Relaxed structures from a DFT study of an adlayer of atomic Cl on Si-terminated MnP-type RhSi(011) (axes b < a < c)

They can include metastable forms and reference structures, such as a clean host or a free molecule. Learned potentials proposed many of the starting structures, and made any amorphous part.

A slab (Cl8Rh48Si48), relaxed in rev-vdW-DF2 with the first 48 atoms held:
104
Lattice="13.2151 0 0 -5.5688 11.9845 0 0 0 22.5" pbc="T T F"
Si 12.645 1.027 6
Si 5.431 1.414 6
Si 7.949 4.023 6
Si 0.735 4.41 6
Si 3.253 7.019 6
Si 9.255 7.406 6
Si -1.443 10.016 6
Si 4.559 10.403 6
Rh 10.353 0.718 6.726
Rh 1.421 2.201 6.726
Rh 5.657 3.714 6.726
Rh 9.94 5.197 6.726
Rh 0.961 6.71 6.726
Rh 5.244 8.194 6.726
Rh -3.735 9.707 6.726
Rh 0.548 11.19 6.726
Rh 3.475 0.243 6.992
Rh 7.711 1.756 6.992
Rh -1.221 3.239 6.992
Rh 3.015 4.752 6.992
Rh 7.298 6.235 6.992
Rh -1.681 7.748 6.992
Rh 2.602 9.231 6.992
Rh 6.838 10.744 6.992
Si 3.701 2.543 7.718
Si 9.702 2.93 7.718
Si -0.995 5.539 7.718
Si 5.006 5.926 7.718
Si 7.524 8.535 7.718
Si 0.31 8.922 7.718
Si 2.828 11.531 7.718
Si -4.386 11.918 7.718
Si 0.161 2.173 8.795
Si 6.162 2.559 8.795
Si 8.68 5.169 8.795
Si 1.466 5.556 8.795
Si 3.984 8.165 8.795
Si -3.23 8.552 8.795
Si -0.712 11.161 8.795
Si 5.289 11.548 8.795
Rh 6.848 0.35 9.521
Rh 11.084 1.863 9.521
Rh 2.152 3.346 9.521
Rh 6.388 4.859 9.521
Rh -2.544 6.343 9.521
Rh 1.692 7.856 9.521
Rh 5.975 9.339 9.521
Rh -3.004 10.852 9.521
Rh 4.242 1.396 9.714
Rh 8.434 2.937 9.714
Rh -0.454 4.392 9.714
Rh 3.738 5.933 9.714
Rh 8.065 7.388 9.714
Rh -0.958 8.929 9.714
Rh 3.369 10.384 9.714
Rh 7.561 11.925 9.714
Si 9.112 0.722 10.477
Si 1.947 1.078 10.477
Si 4.416 3.718 10.477
Si 10.467 4.074 10.477
Si -0.28 6.714 10.477
Si 5.771 7.07 10.477
Si 8.239 9.711 10.477
Si 1.075 10.066 10.477
Si 5.67 0.445 11.718
Si 11.665 0.835 11.718
Si 0.974 3.442 11.718
Si 6.97 3.832 11.718
Si 9.492 6.437 11.718
Si 2.273 6.828 11.719
Si 4.797 9.434 11.718
Si -2.423 9.824 11.718
Rh 3.326 0.197 12.204
Rh 7.732 1.601 12.204
Rh -1.37 3.193 12.204
Rh 3.035 4.597 12.204
Rh 7.149 6.189 12.204
Rh -1.661 7.593 12.204
Rh 2.453 9.185 12.205
Rh 6.859 10.589 12.204
Rh 0.716 1.159 12.435
Rh 5.008 2.636 12.434
Rh 9.236 4.155 12.434
Rh 0.312 5.633 12.435
Rh 4.54 7.151 12.435
Rh 8.831 8.629 12.434
Rh -0.157 10.147 12.434
Rh 4.135 11.625 12.435
Si 9.925 1.963 13.27
Si 2.73 2.338 13.27
Si 5.229 4.959 13.27
Si -1.967 5.334 13.27
Si 0.532 7.956 13.27
Si 6.553 8.33 13.27
Si -4.163 10.951 13.27
Si 1.857 11.327 13.27
Cl 10.23 1.815 15.316
Cl 2.468 2.552 15.316
Cl 5.534 4.811 15.315
Cl -2.231 5.55 15.315
Cl 0.827 7.814 15.317
Cl 6.29 8.544 15.316
Cl -3.858 10.804 15.316
Cl 1.591 11.543 15.315

A slab (Cl10Rh48Si48), relaxed in rev-vdW-DF2 with the first 48 atoms held:
106
Lattice="13.2151 0 0 -5.5688 11.9845 0 0 0 22.5" pbc="T T F"
Si 12.645 1.027 6
Si 5.431 1.414 6
Si 7.949 4.023 6
Si 0.735 4.41 6
Si 3.253 7.019 6
Si 9.255 7.406 6
Si -1.443 10.016 6
Si 4.559 10.403 6
Rh 10.353 0.718 6.726
Rh 1.421 2.201 6.726
Rh 5.657 3.714 6.726
Rh 9.94 5.197 6.726
Rh 0.961 6.71 6.726
Rh 5.244 8.194 6.726
Rh -3.735 9.707 6.726
Rh 0.548 11.19 6.726
Rh 3.475 0.243 6.992
Rh 7.711 1.756 6.992
Rh -1.221 3.239 6.992
Rh 3.015 4.752 6.992
Rh 7.298 6.235 6.992
Rh -1.681 7.748 6.992
Rh 2.602 9.231 6.992
Rh 6.838 10.744 6.992
Si 3.701 2.543 7.718
Si 9.702 2.93 7.718
Si -0.995 5.539 7.718
Si 5.006 5.926 7.718
Si 7.524 8.535 7.718
Si 0.31 8.922 7.718
Si 2.828 11.531 7.718
Si -4.386 11.918 7.718
Si 0.161 2.173 8.795
Si 6.162 2.559 8.795
Si 8.68 5.169 8.795
Si 1.466 5.556 8.795
Si 3.984 8.165 8.795
Si -3.23 8.552 8.795
Si -0.712 11.161 8.795
Si 5.289 11.548 8.795
Rh 6.848 0.35 9.521
Rh 11.084 1.863 9.521
Rh 2.152 3.346 9.521
Rh 6.388 4.859 9.521
Rh -2.544 6.343 9.521
Rh 1.692 7.856 9.521
Rh 5.975 9.339 9.521
Rh -3.004 10.852 9.521
Rh 4.24 1.402 9.709
Rh 8.435 2.94 9.712
Rh -0.446 4.407 9.743
Rh 8.063 7.386 9.71
Rh -0.953 8.925 9.708
Rh 7.563 11.929 9.72
Rh 3.749 5.934 9.795
Rh 3.356 10.376 9.762
Si 9.112 0.731 10.478
Si 1.945 1.075 10.469
Si 4.411 3.715 10.52
Si 10.473 4.066 10.491
Si -0.273 6.708 10.476
Si 5.777 7.082 10.488
Si 8.236 9.717 10.471
Si 1.074 10.065 10.501
Si 2.254 6.814 11.618
Si 5.673 0.464 11.701
Si 11.677 0.84 11.723
Si 0.945 3.408 11.666
Si 6.962 3.834 11.714
Si 9.472 6.407 11.704
Si 4.826 9.455 11.671
Si -2.416 9.8 11.691
Rh 3.341 0.163 12.155
Rh 7.731 1.61 12.204
Rh -1.375 3.191 12.236
Rh 7.13 6.194 12.202
Rh -1.683 7.567 12.154
Rh 6.871 10.59 12.219
Rh 2.95 4.594 12.335
Rh 2.485 9.129 12.318
Rh 9.223 4.145 12.439
Rh 8.843 8.61 12.405
Rh -0.155 10.15 12.429
Rh 4.136 11.625 12.429
Rh 0.741 1.153 12.453
Rh 4.998 2.641 12.458
Rh 0.321 5.649 12.527
Rh 4.51 7.165 12.493
Si 9.929 1.955 13.278
Si 2.764 2.218 13.309
Si 5.248 4.972 13.29
Si -1.987 5.338 13.292
Si 0.393 7.983 13.316
Si 6.6 8.332 13.284
Si -4.143 10.922 13.26
Si 1.842 11.361 13.255
Cl 1.688 4.952 14.427
Cl 3.341 8.167 14.404
Cl 10.225 1.783 15.323
Cl 5.577 4.785 15.325
Cl -2.363 5.547 15.318
Cl 6.611 8.44 15.349
Cl -3.775 10.707 15.286
Cl 1.607 11.566 15.301
Cl 2.958 2.09 15.368
Cl 0.168 8.164 15.364

A slab (Cl10Rh48Si48), relaxed in rev-vdW-DF2 with the first 48 atoms held:
106
Lattice="13.2151 0 0 -5.5688 11.9845 0 0 0 22.5" pbc="T T F"
Si 12.645 1.027 6
Si 5.431 1.414 6
Si 7.949 4.023 6
Si 0.735 4.41 6
Si 3.253 7.019 6
Si 9.255 7.406 6
Si -1.443 10.016 6
Si 4.559 10.403 6
Rh 10.353 0.718 6.726
Rh 1.421 2.201 6.726
Rh 5.657 3.714 6.726
Rh 9.94 5.197 6.726
Rh 0.961 6.71 6.726
Rh 5.244 8.194 6.726
Rh -3.735 9.707 6.726
Rh 0.548 11.19 6.726
Rh 3.475 0.243 6.992
Rh 7.711 1.756 6.992
Rh -1.221 3.239 6.992
Rh 3.015 4.752 6.992
Rh 7.298 6.235 6.992
Rh -1.681 7.748 6.992
Rh 2.602 9.231 6.992
Rh 6.838 10.744 6.992
Si 3.701 2.543 7.718
Si 9.702 2.93 7.718
Si -0.995 5.539 7.718
Si 5.006 5.926 7.718
Si 7.524 8.535 7.718
Si 0.31 8.922 7.718
Si 2.828 11.531 7.718
Si -4.386 11.918 7.718
Si 0.161 2.173 8.795
Si 6.162 2.559 8.795
Si 8.68 5.169 8.795
Si 1.466 5.556 8.795
Si 3.984 8.165 8.795
Si -3.23 8.552 8.795
Si -0.712 11.161 8.795
Si 5.289 11.548 8.795
Rh 6.848 0.35 9.521
Rh 11.084 1.863 9.521
Rh 2.152 3.346 9.521
Rh 6.388 4.859 9.521
Rh -2.544 6.343 9.521
Rh 1.692 7.856 9.521
Rh 5.975 9.339 9.521
Rh -3.004 10.852 9.521
Rh 4.243 1.398 9.705
Rh 8.44 2.935 9.715
Rh 8.066 7.39 9.705
Rh -0.952 8.928 9.715
Rh -0.444 4.411 9.753
Rh 3.738 5.92 9.76
Rh 3.379 10.403 9.753
Rh 7.562 11.912 9.76
Si 9.13 0.726 10.485
Si 1.955 1.071 10.471
Si 4.419 3.714 10.5
Si 10.483 4.063 10.495
Si -0.262 6.718 10.485
Si 5.778 7.064 10.471
Si 8.242 9.706 10.5
Si 1.091 10.055 10.495
Si 5.682 0.437 11.701
Si 11.676 0.878 11.671
Si 0.948 3.412 11.669
Si 6.982 3.803 11.698
Si 9.505 6.429 11.701
Si 2.284 6.87 11.671
Si 4.771 9.405 11.669
Si -2.41 9.795 11.698
Rh 3.339 0.161 12.162
Rh 7.746 1.59 12.19
Rh 7.163 6.153 12.162
Rh -1.646 7.583 12.19
Rh -1.371 3.192 12.265
Rh 2.977 4.61 12.294
Rh 2.452 9.184 12.265
Rh 6.8 10.602 12.294
Rh 0.741 1.161 12.447
Rh 5.007 2.617 12.43
Rh 9.238 4.162 12.43
Rh 4.564 7.153 12.447
Rh 8.83 8.609 12.43
Rh -0.154 10.154 12.43
Rh 0.335 5.621 12.499
Rh 4.158 11.613 12.499
Si 5.268 4.932 13.248
Si -4.124 10.924 13.248
Si 9.906 1.998 13.295
Si 2.782 2.219 13.296
Si -1.96 5.352 13.292
Si 0.514 7.99 13.295
Si 6.605 8.211 13.296
Si 1.863 11.344 13.292
Cl 1.755 4.98 14.396
Cl 5.579 10.973 14.396
Cl 5.52 4.742 15.293
Cl -2.313 5.65 15.311
Cl -3.872 10.734 15.293
Cl 1.511 11.642 15.311
Cl 2.931 2.092 15.357
Cl 9.993 2.077 15.361
Cl 0.601 8.069 15.361
Cl 6.754 8.084 15.357

A slab (Cl10Rh48Si48), relaxed in rev-vdW-DF2 with the first 48 atoms held:
106
Lattice="13.2151 0 0 -5.5688 11.9845 0 0 0 22.5" pbc="T T F"
Si 12.645 1.027 6
Si 5.431 1.414 6
Si 7.949 4.023 6
Si 0.735 4.41 6
Si 3.253 7.019 6
Si 9.255 7.406 6
Si -1.443 10.016 6
Si 4.559 10.403 6
Rh 10.353 0.718 6.726
Rh 1.421 2.201 6.726
Rh 5.657 3.714 6.726
Rh 9.94 5.197 6.726
Rh 0.961 6.71 6.726
Rh 5.244 8.194 6.726
Rh -3.735 9.707 6.726
Rh 0.548 11.19 6.726
Rh 3.475 0.243 6.992
Rh 7.711 1.756 6.992
Rh -1.221 3.239 6.992
Rh 3.015 4.752 6.992
Rh 7.298 6.235 6.992
Rh -1.681 7.748 6.992
Rh 2.602 9.231 6.992
Rh 6.838 10.744 6.992
Si 3.701 2.543 7.718
Si 9.702 2.93 7.718
Si -0.995 5.539 7.718
Si 5.006 5.926 7.718
Si 7.524 8.535 7.718
Si 0.31 8.922 7.718
Si 2.828 11.531 7.718
Si -4.386 11.918 7.718
Si 0.161 2.173 8.795
Si 6.162 2.559 8.795
Si 8.68 5.169 8.795
Si 1.466 5.556 8.795
Si 3.984 8.165 8.795
Si -3.23 8.552 8.795
Si -0.712 11.161 8.795
Si 5.289 11.548 8.795
Rh 6.848 0.35 9.521
Rh 11.084 1.863 9.521
Rh 2.152 3.346 9.521
Rh 6.388 4.859 9.521
Rh -2.544 6.343 9.521
Rh 1.692 7.856 9.521
Rh 5.975 9.339 9.521
Rh -3.004 10.852 9.521
Rh 4.237 1.395 9.708
Rh 8.439 2.938 9.715
Rh -0.447 4.404 9.749
Rh 8.067 7.388 9.708
Rh -0.954 8.918 9.71
Rh 3.37 10.385 9.722
Rh 7.565 11.925 9.748
Rh 3.735 5.913 9.761
Si 9.11 0.723 10.473
Si 1.944 1.079 10.502
Si 4.415 3.709 10.502
Si 10.48 4.065 10.502
Si -0.262 6.706 10.48
Si 5.779 7.066 10.465
Si 8.244 9.705 10.499
Si 1.084 10.061 10.474
Si 11.66 0.847 11.644
Si -2.403 9.77 11.643
Si 5.677 0.437 11.698
Si 0.937 3.342 11.667
Si 6.977 3.818 11.713
Si 9.495 6.422 11.711
Si 2.271 6.837 11.67
Si 4.785 9.425 11.711
Rh 3.348 0.146 12.165
Rh 7.729 1.595 12.196
Rh 7.153 6.177 12.187
Rh -1.645 7.563 12.185
Rh 2.452 9.172 12.22
Rh -1.379 3.168 12.258
Rh 2.954 4.571 12.294
Rh 6.808 10.576 12.271
Rh 4.999 2.619 12.436
Rh 9.234 4.149 12.443
Rh 4.536 7.136 12.417
Rh 8.839 8.628 12.446
Rh -0.157 10.136 12.415
Rh 4.137 11.625 12.429
Rh 0.742 1.106 12.514
Rh 0.329 5.588 12.486
Si 5.248 4.944 13.249
Si 9.915 1.954 13.28
Si 2.781 2.189 13.331
Si -1.963 5.332 13.294
Si 0.513 7.971 13.28
Si 6.559 8.282 13.268
Si 1.853 11.324 13.261
Si -3.965 10.853 13.361
Cl 1.714 4.912 14.397
Cl 7.188 11.758 14.442
Cl -3.171 10.377 15.232
Cl 10.086 1.883 15.346
Cl 5.508 4.816 15.299
Cl -2.3 5.595 15.322
Cl 0.623 8.033 15.344
Cl 6.329 8.439 15.321
Cl 1.566 11.576 15.297
Cl 3.007 2.046 15.386

A slab (Cl10Rh48Si48), relaxed in rev-vdW-DF2 with the first 48 atoms held:
106
Lattice="13.2151 0 0 -5.5688 11.9845 0 0 0 22.5" pbc="T T F"
Si 12.645 1.027 6
Si 5.431 1.414 6
Si 7.949 4.023 6
Si 0.735 4.41 6
Si 3.253 7.019 6
Si 9.255 7.406 6
Si -1.443 10.016 6
Si 4.559 10.403 6
Rh 10.353 0.718 6.726
Rh 1.421 2.201 6.726
Rh 5.657 3.714 6.726
Rh 9.94 5.197 6.726
Rh 0.961 6.71 6.726
Rh 5.244 8.194 6.726
Rh -3.735 9.707 6.726
Rh 0.548 11.19 6.726
Rh 3.475 0.243 6.992
Rh 7.711 1.756 6.992
Rh -1.221 3.239 6.992
Rh 3.015 4.752 6.992
Rh 7.298 6.235 6.992
Rh -1.681 7.748 6.992
Rh 2.602 9.231 6.992
Rh 6.838 10.744 6.992
Si 3.701 2.543 7.718
Si 9.702 2.93 7.718
Si -0.995 5.539 7.718
Si 5.006 5.926 7.718
Si 7.524 8.535 7.718
Si 0.31 8.922 7.718
Si 2.828 11.531 7.718
Si -4.386 11.918 7.718
Si 0.161 2.173 8.795
Si 6.162 2.559 8.795
Si 8.68 5.169 8.795
Si 1.466 5.556 8.795
Si 3.984 8.165 8.795
Si -3.23 8.552 8.795
Si -0.712 11.161 8.795
Si 5.289 11.548 8.795
Rh 6.848 0.35 9.521
Rh 11.084 1.863 9.521
Rh 2.152 3.346 9.521
Rh 6.388 4.859 9.521
Rh -2.544 6.343 9.521
Rh 1.692 7.856 9.521
Rh 5.975 9.339 9.521
Rh -3.004 10.852 9.521
Rh 4.242 1.395 9.712
Rh 8.437 2.934 9.712
Rh 3.737 5.933 9.719
Rh 8.058 7.39 9.705
Rh -0.957 8.924 9.714
Rh -0.457 4.392 9.751
Rh 3.375 10.398 9.751
Rh 7.559 11.909 9.758
Si 9.123 0.72 10.474
Si 1.956 1.071 10.477
Si 4.416 3.722 10.478
Si 10.466 4.077 10.5
Si -0.265 6.714 10.515
Si 5.76 7.066 10.461
Si 8.236 9.706 10.506
Si 1.077 10.054 10.488
Si 0.983 3.447 11.647
Si 9.469 6.458 11.646
Si 5.663 0.418 11.716
Si 11.661 0.854 11.654
Si 6.972 3.798 11.701
Si 2.23 6.795 11.722
Si 4.751 9.386 11.669
Si -2.426 9.822 11.704
Rh 7.143 6.149 12.148
Rh 3.321 0.19 12.207
Rh 7.732 1.58 12.174
Rh 3.032 4.586 12.213
Rh -1.675 7.605 12.21
Rh 2.425 9.144 12.235
Rh -1.362 3.137 12.292
Rh 6.781 10.596 12.294
Rh 0.716 1.167 12.426
Rh 5.01 2.611 12.419
Rh 9.248 4.183 12.44
Rh 4.537 7.132 12.437
Rh 8.809 8.623 12.445
Rh -0.164 10.133 12.44
Rh 0.266 5.62 12.505
Rh 4.141 11.605 12.495
Si 9.851 1.991 13.288
Si 2.734 2.333 13.27
Si 5.231 4.923 13.261
Si 0.509 7.944 13.316
Si 6.573 8.202 13.292
Si -4.144 10.948 13.254
Si 1.853 11.316 13.29
Si -2.115 5.48 13.379
Cl 5.565 11 14.4
Cl -0.482 4.003 14.465
Cl 10.356 6.097 15.232
Cl 2.554 2.46 15.332
Cl 5.546 4.712 15.298
Cl -3.892 10.808 15.305
Cl 1.52 11.565 15.32
Cl 9.884 2.105 15.354
Cl 0.724 7.869 15.377
Cl 6.71 8.093 15.355

A slab (Cl12Rh48Si48), relaxed in rev-vdW-DF2 with the first 48 atoms held:
108
Lattice="13.2151 0 0 -5.5688 11.9845 0 0 0 22.5" pbc="T T F"
Si 12.645 1.027 6
Si 5.431 1.414 6
Si 7.949 4.023 6
Si 0.735 4.41 6
Si 3.253 7.019 6
Si 9.255 7.406 6
Si -1.443 10.016 6
Si 4.559 10.403 6
Rh 10.353 0.718 6.726
Rh 1.421 2.201 6.726
Rh 5.657 3.714 6.726
Rh 9.94 5.197 6.726
Rh 0.961 6.71 6.726
Rh 5.244 8.194 6.726
Rh -3.735 9.707 6.726
Rh 0.548 11.19 6.726
Rh 3.475 0.243 6.992
Rh 7.711 1.756 6.992
Rh -1.221 3.239 6.992
Rh 3.015 4.752 6.992
Rh 7.298 6.235 6.992
Rh -1.681 7.748 6.992
Rh 2.602 9.231 6.992
Rh 6.838 10.744 6.992
Si 3.701 2.543 7.718
Si 9.702 2.93 7.718
Si -0.995 5.539 7.718
Si 5.006 5.926 7.718
Si 7.524 8.535 7.718
Si 0.31 8.922 7.718
Si 2.828 11.531 7.718
Si -4.386 11.918 7.718
Si 0.161 2.173 8.795
Si 6.162 2.559 8.795
Si 8.68 5.169 8.795
Si 1.466 5.556 8.795
Si 3.984 8.165 8.795
Si -3.23 8.552 8.795
Si -0.712 11.161 8.795
Si 5.289 11.548 8.795
Rh 6.848 0.35 9.521
Rh 11.084 1.863 9.521
Rh 2.152 3.346 9.521
Rh 6.388 4.859 9.521
Rh -2.544 6.343 9.521
Rh 1.692 7.856 9.521
Rh 5.975 9.339 9.521
Rh -3.004 10.852 9.521
Rh 4.237 1.399 9.706
Rh 8.439 2.934 9.706
Rh 8.06 7.392 9.706
Rh -0.953 8.927 9.706
Rh -0.458 4.402 9.803
Rh 3.748 5.934 9.803
Rh 3.365 10.394 9.803
Rh 7.571 11.926 9.803
Si 9.115 0.73 10.477
Si 1.954 1.083 10.477
Si 4.414 3.713 10.511
Si 10.463 4.069 10.511
Si -0.277 6.722 10.477
Si 5.777 7.075 10.477
Si 8.237 9.705 10.511
Si 1.071 10.062 10.511
Si 11.65 0.828 11.62
Si 0.974 3.424 11.62
Si 2.258 6.821 11.62
Si 4.798 9.416 11.62
Si 5.651 0.432 11.693
Si 6.966 3.809 11.692
Si 9.474 6.425 11.693
Si -2.426 9.801 11.692
Rh 3.319 0.166 12.158
Rh 7.707 1.582 12.158
Rh 7.143 6.158 12.158
Rh -1.685 7.574 12.158
Rh 5.005 2.624 12.437
Rh -1.34 3.119 12.35
Rh 9.226 4.147 12.437
Rh 2.956 4.593 12.35
Rh 8.828 8.616 12.437
Rh 2.484 9.111 12.35
Rh -0.166 10.139 12.437
Rh 6.779 10.586 12.35
Rh 0.715 1.168 12.511
Rh 0.322 5.635 12.511
Rh 4.538 7.16 12.511
Rh 4.145 11.627 12.511
Si 9.787 1.978 13.318
Si 2.803 2.219 13.318
Si 5.27 4.946 13.282
Si -1.995 5.365 13.282
Si 0.395 7.971 13.318
Si 6.626 8.211 13.318
Si -4.122 10.938 13.282
Si 1.828 11.357 13.282
Cl -0.464 2.146 14.425
Cl 1.706 4.978 14.425
Cl 3.359 8.139 14.425
Cl 5.529 10.97 14.425
Cl 5.596 4.718 15.311
Cl -2.339 5.564 15.311
Cl -3.796 10.71 15.311
Cl 1.484 11.557 15.311
Cl 3.033 2.097 15.369
Cl 9.579 2.136 15.369
Cl 0.187 8.128 15.369
Cl 6.856 8.089 15.369

A slab (Cl12Rh48Si48), relaxed in rev-vdW-DF2 with the first 48 atoms held:
108
Lattice="13.2151 0 0 -5.5688 11.9845 0 0 0 22.5" pbc="T T F"
Si 12.645 1.027 6
Si 5.431 1.414 6
Si 7.949 4.023 6
Si 0.735 4.41 6
Si 3.253 7.019 6
Si 9.255 7.406 6
Si -1.443 10.016 6
Si 4.559 10.403 6
Rh 10.353 0.718 6.726
Rh 1.421 2.201 6.726
Rh 5.657 3.714 6.726
Rh 9.94 5.197 6.726
Rh 0.961 6.71 6.726
Rh 5.244 8.194 6.726
Rh -3.735 9.707 6.726
Rh 0.548 11.19 6.726
Rh 3.475 0.243 6.992
Rh 7.711 1.756 6.992
Rh -1.221 3.239 6.992
Rh 3.015 4.752 6.992
Rh 7.298 6.235 6.992
Rh -1.681 7.748 6.992
Rh 2.602 9.231 6.992
Rh 6.838 10.744 6.992
Si 3.701 2.543 7.718
Si 9.702 2.93 7.718
Si -0.995 5.539 7.718
Si 5.006 5.926 7.718
Si 7.524 8.535 7.718
Si 0.31 8.922 7.718
Si 2.828 11.531 7.718
Si -4.386 11.918 7.718
Si 0.161 2.173 8.795
Si 6.162 2.559 8.795
Si 8.68 5.169 8.795
Si 1.466 5.556 8.795
Si 3.984 8.165 8.795
Si -3.23 8.552 8.795
Si -0.712 11.161 8.795
Si 5.289 11.548 8.795
Rh 6.848 0.35 9.521
Rh 11.084 1.863 9.521
Rh 2.152 3.346 9.521
Rh 6.388 4.859 9.521
Rh -2.544 6.343 9.521
Rh 1.692 7.856 9.521
Rh 5.975 9.339 9.521
Rh -3.004 10.852 9.521
Rh 4.236 1.399 9.706
Rh 8.439 2.933 9.706
Rh 8.059 7.391 9.707
Rh -0.953 8.926 9.706
Rh -0.459 4.401 9.801
Rh 3.748 5.932 9.801
Rh 3.364 10.393 9.801
Rh 7.571 11.924 9.801
Si 9.116 0.728 10.478
Si 1.951 1.083 10.478
Si 4.414 3.713 10.511
Si 10.463 4.069 10.511
Si -0.276 6.721 10.478
Si 5.774 7.076 10.478
Si 8.237 9.706 10.511
Si 1.071 10.062 10.511
Si 11.653 0.83 11.619
Si 0.974 3.427 11.619
Si 2.261 6.822 11.619
Si 4.798 9.42 11.62
Si 5.652 0.434 11.691
Si 6.967 3.811 11.691
Si 9.475 6.427 11.692
Si -2.424 9.803 11.692
Rh 3.321 0.168 12.159
Rh 7.708 1.585 12.159
Rh 7.144 6.16 12.16
Rh -1.684 7.577 12.159
Rh 5.005 2.626 12.438
Rh -1.339 3.12 12.35
Rh 9.228 4.148 12.438
Rh 2.957 4.595 12.35
Rh 8.828 8.618 12.438
Rh 2.484 9.112 12.35
Rh -0.164 10.14 12.438
Rh 6.78 10.588 12.351
Rh 0.719 1.171 12.517
Rh 0.323 5.64 12.517
Rh 4.543 7.163 12.517
Rh 4.145 11.633 12.517
Si 9.788 1.98 13.321
Si 2.803 2.221 13.322
Si 5.271 4.947 13.284
Si -1.995 5.367 13.284
Si 0.396 7.972 13.321
Si 6.627 8.213 13.321
Si -4.121 10.939 13.284
Si 1.828 11.359 13.284
Cl -0.469 2.141 14.426
Cl 1.702 4.971 14.426
Cl 3.353 8.132 14.426
Cl 5.525 10.964 14.426
Cl 5.604 4.716 15.312
Cl -2.345 5.571 15.312
Cl -3.788 10.706 15.311
Cl 1.479 11.563 15.312
Cl 3.042 2.094 15.371
Cl 9.572 2.144 15.37
Cl 0.18 8.136 15.37
Cl 6.862 8.088 15.371

A slab (Cl12Rh48Si48), relaxed in rev-vdW-DF2 with the first 48 atoms held:
108
Lattice="13.2151 0 0 -5.5688 11.9845 0 0 0 22.5" pbc="T T F"
Si 12.645 1.027 6
Si 5.431 1.414 6
Si 7.949 4.023 6
Si 0.735 4.41 6
Si 3.253 7.019 6
Si 9.255 7.406 6
Si -1.443 10.016 6
Si 4.559 10.403 6
Rh 10.353 0.718 6.726
Rh 1.421 2.201 6.726
Rh 5.657 3.714 6.726
Rh 9.94 5.197 6.726
Rh 0.961 6.71 6.726
Rh 5.244 8.194 6.726
Rh -3.735 9.707 6.726
Rh 0.548 11.19 6.726
Rh 3.475 0.243 6.992
Rh 7.711 1.756 6.992
Rh -1.221 3.239 6.992
Rh 3.015 4.752 6.992
Rh 7.298 6.235 6.992
Rh -1.681 7.748 6.992
Rh 2.602 9.231 6.992
Rh 6.838 10.744 6.992
Si 3.701 2.543 7.718
Si 9.702 2.93 7.718
Si -0.995 5.539 7.718
Si 5.006 5.926 7.718
Si 7.524 8.535 7.718
Si 0.31 8.922 7.718
Si 2.828 11.531 7.718
Si -4.386 11.918 7.718
Si 0.161 2.173 8.795
Si 6.162 2.559 8.795
Si 8.68 5.169 8.795
Si 1.466 5.556 8.795
Si 3.984 8.165 8.795
Si -3.23 8.552 8.795
Si -0.712 11.161 8.795
Si 5.289 11.548 8.795
Rh 6.848 0.35 9.521
Rh 11.084 1.863 9.521
Rh 2.152 3.346 9.521
Rh 6.388 4.859 9.521
Rh -2.544 6.343 9.521
Rh 1.692 7.856 9.521
Rh 5.975 9.339 9.521
Rh -3.004 10.852 9.521
Rh 4.236 1.402 9.713
Rh 8.44 2.941 9.708
Rh 8.072 7.407 9.742
Rh -0.958 8.912 9.747
Rh 7.575 11.939 9.744
Rh -0.458 4.405 9.79
Rh 3.751 5.934 9.806
Rh 3.358 10.377 9.763
Si 9.102 0.726 10.468
Si 1.949 1.083 10.469
Si 4.415 3.716 10.514
Si 10.465 4.054 10.513
Si -0.284 6.72 10.513
Si 5.787 7.078 10.499
Si 8.233 9.726 10.488
Si 1.078 10.065 10.498
Si 0.979 3.42 11.611
Si 9.441 6.368 11.645
Si 2.261 6.815 11.616
Si -2.436 9.825 11.644
Si 5.637 0.45 11.689
Si 11.643 0.758 11.652
Si 6.968 3.844 11.704
Si 4.834 9.445 11.669
Rh 3.315 0.165 12.163
Rh 7.689 1.602 12.155
Rh 7.127 6.188 12.232
Rh -1.75 7.574 12.247
Rh 6.873 10.565 12.242
Rh -1.333 3.077 12.287
Rh 2.486 9.133 12.315
Rh 4.999 2.642 12.445
Rh 2.948 4.596 12.353
Rh -0.176 10.135 12.418
Rh 4.114 11.623 12.438
Rh 0.721 1.166 12.491
Rh 9.247 4.133 12.467
Rh 0.316 5.622 12.508
Rh 4.508 7.16 12.492
Rh 8.85 8.587 12.455
Si 1.8 11.356 13.247
Si 9.791 1.908 13.304
Si 2.795 2.225 13.314
Si 5.256 4.964 13.294
Si -1.944 5.218 13.336
Si 0.433 7.974 13.296
Si 6.6 8.335 13.324
Si -4.167 10.969 13.305
Cl -0.501 2.073 14.387
Cl 1.708 4.969 14.427
Cl -3.016 7.911 14.352
Cl 3.375 8.199 14.397
Cl 5.594 4.792 15.327
Cl 1.484 11.518 15.284
Cl 9.601 1.969 15.363
Cl 3.071 2.122 15.36
Cl -1.954 5.106 15.402
Cl 0.266 8.091 15.352
Cl 6.555 8.469 15.386
Cl -3.962 10.942 15.358
